Relaxed structures: P63/mmc RhTe(10-10) on Cmcm CrB(010)

3 cells of RhTe(10-10) on 8 of CrB(010), with [0001] along [001]; the film is strained by +1.8% and −3.3% in the plane and +1.3% along its normal. The learned potential PET-MAD placed the film on the substrate, for up to three pairs of terminations. DFT then relaxed up to 6 Å on each side of the interface, with the rest of the substrate held and the rest of the film rigid, and the same atoms of each slab alone.

The interface (48 B, 48 Cr, 24 Rh and 24 Te atoms), relaxed in r2SCAN+rVV10:
144
Lattice="5.7972 0 0 0 11.6187 0 0 0 38.4" pbc="T T F"
Cr 2.173 2.903 7.007
Cr 5.072 2.903 7.007
Cr 2.173 5.808 7.007
Cr 5.072 5.808 7.007
Cr 2.173 8.712 7.007
Cr 5.072 8.712 7.007
Cr 2.173 11.617 7.007
Cr 5.072 11.617 7.007
B 0.725 1.45 7.438
B 3.624 1.45 7.438
B 0.725 4.355 7.438
B 3.624 4.355 7.438
B 0.725 7.259 7.438
B 3.624 7.259 7.438
B 0.725 10.164 7.438
B 3.624 10.164 7.438
B 2.174 1.452 8.523
B 5.072 1.452 8.523
B 2.174 4.357 8.523
B 5.072 4.357 8.523
B 2.174 7.261 8.523
B 5.072 7.261 8.523
B 2.174 10.166 8.523
B 5.072 10.166 8.523
Cr 0.726 0.002 9.169
Cr 3.624 0.002 9.169
Cr 0.726 2.907 9.169
Cr 3.624 2.907 9.169
Cr 0.726 5.811 9.169
Cr 3.624 5.811 9.169
Cr 0.726 8.716 9.169
Cr 3.624 8.716 9.169
Cr 2.175 1.453 10.773
Cr 5.074 1.453 10.773
Cr 2.175 4.357 10.773
Cr 5.074 4.357 10.773
Cr 2.175 7.262 10.773
Cr 5.074 7.262 10.773
Cr 2.175 10.167 10.773
Cr 5.074 10.167 10.773
B 0.725 0 11.395
B 3.623 0 11.395
B 0.725 2.905 11.395
B 3.623 2.905 11.395
B 0.725 5.809 11.395
B 3.623 5.809 11.395
B 0.725 8.714 11.395
B 3.623 8.714 11.395
B 2.174 0 12.412
B 5.073 0 12.412
B 2.174 2.905 12.412
B 5.073 2.905 12.412
B 2.174 5.809 12.412
B 5.073 5.809 12.412
B 2.174 8.714 12.412
B 5.073 8.714 12.412
Cr 0.726 1.454 13.042
Cr 3.622 1.454 13.043
Cr 0.726 4.356 13.042
Cr 3.622 4.356 13.042
Cr 0.728 7.262 13.037
Cr 3.62 7.262 13.037
Cr 0.728 10.166 13.037
Cr 3.62 10.167 13.037
Cr 2.174 8.714 14.635
Cr 5.073 8.715 14.648
Cr 2.174 0.007 14.656
Cr 5.073 0.004 14.652
Cr 2.174 2.905 14.669
Cr 5.073 2.905 14.651
Cr 2.174 5.806 14.657
Cr 5.073 5.808 14.651
B 0.739 1.459 15.323
B 3.61 1.459 15.323
B 0.74 4.353 15.321
B 3.609 4.352 15.321
B 0.731 7.263 15.301
B 3.618 7.263 15.301
B 0.73 10.168 15.299
B 3.618 10.167 15.299
B 5.073 4.344 16.247
B 5.073 1.47 16.256
B 2.174 7.263 16.34
B 5.073 7.257 16.288
B 2.174 10.168 16.337
B 5.073 10.173 16.288
B 2.175 1.459 16.375
B 2.175 4.353 16.373
Cr 0.726 2.907 16.909
Cr 3.624 2.907 16.907
Cr 0.734 5.83 16.867
Cr 3.615 5.83 16.866
Cr 0.74 8.717 16.858
Cr 3.609 8.717 16.859
Cr 0.735 11.598 16.866
Cr 3.614 11.598 16.866
Te 5.072 0.955 18.749
Te 5.072 4.779 18.726
Te 5.074 8.675 18.908
Rh 0.77 10.628 19.749
Rh 3.576 10.626 19.747
Rh 0.731 2.871 19.818
Rh 3.618 2.871 19.821
Rh 0.767 6.723 19.757
Rh 3.58 6.724 19.755
Te 2.175 0.943 20.924
Te 2.175 4.795 20.924
Te 2.174 8.676 20.958
Te 5.074 2.87 22.107
Te 5.073 6.729 22.06
Te 5.073 10.626 22.056
Rh 0.725 8.679 23.245
Rh 3.623 8.679 23.244
Rh 0.727 0.929 23.258
Rh 3.622 0.93 23.257
Rh 0.727 4.808 23.26
Rh 3.623 4.809 23.259
Te 2.174 2.869 24.445
Te 2.174 6.742 24.445
Te 2.174 10.615 24.445
Te 5.074 0.931 25.554
Te 5.074 4.804 25.554
Te 5.074 8.677 25.554
Rh 0.721 2.865 26.774
Rh 3.624 2.868 26.773
Rh 0.721 6.738 26.774
Rh 3.624 6.741 26.773
Rh 0.721 10.611 26.774
Rh 3.624 10.614 26.773
Te 2.176 0.93 27.898
Te 2.176 4.803 27.898
Te 2.176 8.675 27.898
Te 5.074 2.864 29.123
Te 5.074 6.737 29.123
Te 5.074 10.61 29.123
Rh 0.79 0.923 30.123
Rh 3.558 0.931 30.123
Rh 0.79 4.796 30.123
Rh 3.558 4.804 30.123
Rh 0.79 8.669 30.123
Rh 3.558 8.677 30.123
Te 2.173 2.865 31.409
Te 2.173 6.738 31.409
Te 2.173 10.611 31.409

The strained slab of P63/mmc RhTe(10-10) alone (24 Rh and 24 Te atoms), relaxed in r2SCAN+rVV10:
48
Lattice="5.7972 0 0 0 11.6187 0 0 0 25.92" pbc="T T F"
Te 5.08 0.942 6.612
Te 5.08 4.815 6.612
Te 5.08 8.688 6.612
Rh 0.689 2.878 7.877
Rh 3.673 2.878 7.876
Rh 0.689 6.752 7.877
Rh 3.673 6.751 7.876
Rh 0.689 10.624 7.877
Rh 3.673 10.624 7.876
Te 2.181 0.942 8.871
Te 2.181 4.815 8.871
Te 2.181 8.688 8.871
Te 5.079 2.879 10.071
Te 5.079 6.752 10.071
Te 5.08 10.624 10.071
Rh 0.727 0.942 11.213
Rh 3.634 0.942 11.212
Rh 0.727 4.815 11.212
Rh 3.635 4.815 11.212
Rh 0.727 8.688 11.212
Rh 3.635 8.688 11.212
Te 2.181 2.879 12.404
Te 2.181 6.752 12.404
Te 2.181 10.625 12.404
Te 5.08 0.941 13.513
Te 5.08 4.814 13.513
Te 5.08 8.687 13.513
Rh 0.727 2.875 14.732
Rh 3.631 2.878 14.731
Rh 0.727 6.748 14.732
Rh 3.631 6.751 14.731
Rh 0.727 10.621 14.732
Rh 3.631 10.624 14.731
Te 2.182 0.939 15.857
Te 2.182 4.812 15.857
Te 2.182 8.685 15.857
Te 5.08 2.874 17.081
Te 5.08 6.747 17.081
Te 5.08 10.62 17.081
Rh 0.796 0.932 18.082
Rh 3.565 0.94 18.082
Rh 0.796 4.805 18.082
Rh 3.565 4.813 18.082
Rh 0.796 8.678 18.082
Rh 3.565 8.686 18.082
Te 2.18 2.874 19.367
Te 2.18 6.747 19.367
Te 2.18 10.62 19.367

The interface (48 B, 48 Cr, 24 Rh and 24 Te atoms), relaxed in r2SCAN+rVV10:
144
Lattice="5.7972 0 0 0 11.6187 0 0 0 38.4" pbc="T T F"
B 2.176 0 6.869
B 5.075 0 6.869
B 2.176 2.905 6.869
B 5.075 2.905 6.869
B 2.176 5.809 6.869
B 5.075 5.809 6.869
B 2.176 8.714 6.869
B 5.075 8.714 6.869
Cr 0.727 1.452 7.22
Cr 3.625 1.452 7.22
Cr 0.727 4.357 7.22
Cr 3.625 4.357 7.22
Cr 0.727 7.262 7.22
Cr 3.625 7.262 7.22
Cr 0.727 10.166 7.22
Cr 3.625 10.166 7.22
Cr 2.174 2.903 8.946
Cr 5.073 2.903 8.946
Cr 2.174 5.808 8.946
Cr 5.073 5.808 8.946
Cr 2.174 8.712 8.946
Cr 5.073 8.712 8.946
Cr 2.174 11.617 8.946
Cr 5.073 11.617 8.946
B 0.724 1.451 9.497
B 3.623 1.451 9.497
B 0.724 4.356 9.497
B 3.623 4.356 9.497
B 0.724 7.26 9.497
B 3.623 7.26 9.497
B 0.724 10.165 9.497
B 3.623 10.165 9.497
B 2.173 1.452 10.555
B 5.072 1.452 10.555
B 2.173 4.357 10.555
B 5.072 4.357 10.555
B 2.173 7.261 10.555
B 5.072 7.261 10.555
B 2.173 10.166 10.555
B 5.072 10.166 10.555
Cr 0.725 0 11.172
Cr 3.623 0 11.172
Cr 0.725 2.905 11.172
Cr 3.623 2.905 11.172
Cr 0.725 5.809 11.172
Cr 3.623 5.809 11.172
Cr 0.725 8.714 11.172
Cr 3.623 8.714 11.172
Cr 2.175 1.453 12.802
Cr 5.074 1.452 12.8
Cr 2.17 4.355 12.801
Cr 5.076 4.354 12.797
Cr 2.17 7.263 12.801
Cr 5.076 7.265 12.797
Cr 2.175 10.166 12.802
Cr 5.074 10.167 12.8
B 0.731 0 13.426
B 3.62 0 13.426
B 0.726 2.902 13.428
B 3.623 2.901 13.424
B 0.722 5.809 13.418
B 3.624 5.809 13.411
B 0.726 8.717 13.427
B 3.623 8.717 13.423
B 5.076 0 14.426
B 2.175 2.902 14.442
B 5.073 2.906 14.437
B 2.171 5.809 14.425
B 5.072 5.809 14.429
B 2.175 8.716 14.442
B 5.073 8.713 14.437
B 2.176 0 14.454
Cr 3.625 4.362 15.046
Cr 3.625 7.258 15.046
Cr 3.634 1.45 15.066
Cr 0.72 1.453 15.072
Cr 0.717 4.363 15.079
Cr 0.717 7.256 15.079
Cr 0.72 10.166 15.072
Cr 3.634 10.169 15.066
Cr 5.09 0 16.64
Cr 2.115 5.81 16.643
Cr 2.157 0 16.732
Cr 2.184 2.914 16.687
Cr 5.092 2.93 16.664
Cr 5.087 5.81 16.666
Cr 2.184 8.705 16.687
Cr 5.092 8.69 16.664
B 3.648 1.445 17.219
B 3.625 4.442 17.172
B 3.625 7.178 17.172
B 3.648 10.174 17.22
B 0.697 1.472 17.266
B 0.718 4.356 17.313
B 0.718 7.264 17.312
B 0.696 10.147 17.266
Rh 5.032 1.416 18.88
Rh 0.63 5.811 18.882
Rh 3.518 5.811 18.924
Rh 5.031 10.202 18.881
Te 3.13 3.262 19.088
Te 3.126 8.358 19.088
Te 2.701 0.001 19.274
Rh 1.615 1.957 20.723
Rh 1.615 9.666 20.724
Te 0.072 4.01 20.902
Te 0.071 7.614 20.901
Te 0.012 0.002 21.113
Te 2.898 5.812 21.884
Te 3.405 2.022 22.534
Te 3.405 9.603 22.535
Rh 1.56 3.858 23.057
Rh 1.559 7.767 23.056
Rh 4.515 4.273 23.252
Rh 4.515 7.352 23.251
Rh 1.992 0.003 23.609
Rh 4.842 0.003 23.55
Te 0.554 1.94 24.639
Te 0.554 5.812 24.639
Te 0.554 9.685 24.639
Te 3.454 0.002 25.748
Te 3.454 3.875 25.748
Te 3.454 7.747 25.748
Rh 2.004 1.938 26.967
Rh 4.897 1.936 26.968
Rh 2.004 5.811 26.967
Rh 4.897 5.809 26.968
Rh 2.004 9.684 26.967
Rh 4.897 9.681 26.968
Te 0.555 0 28.092
Te 0.555 3.873 28.092
Te 0.555 7.746 28.092
Te 3.454 1.934 29.317
Te 3.454 5.807 29.317
Te 3.454 9.68 29.317
Rh 1.938 0.001 30.317
Rh 1.938 3.874 30.317
Rh 4.967 3.866 30.317
Rh 1.938 7.747 30.317
Rh 4.967 7.739 30.317
Rh 4.967 11.612 30.317
Te 0.553 1.935 31.602
Te 0.553 5.808 31.602
Te 0.553 9.681 31.602
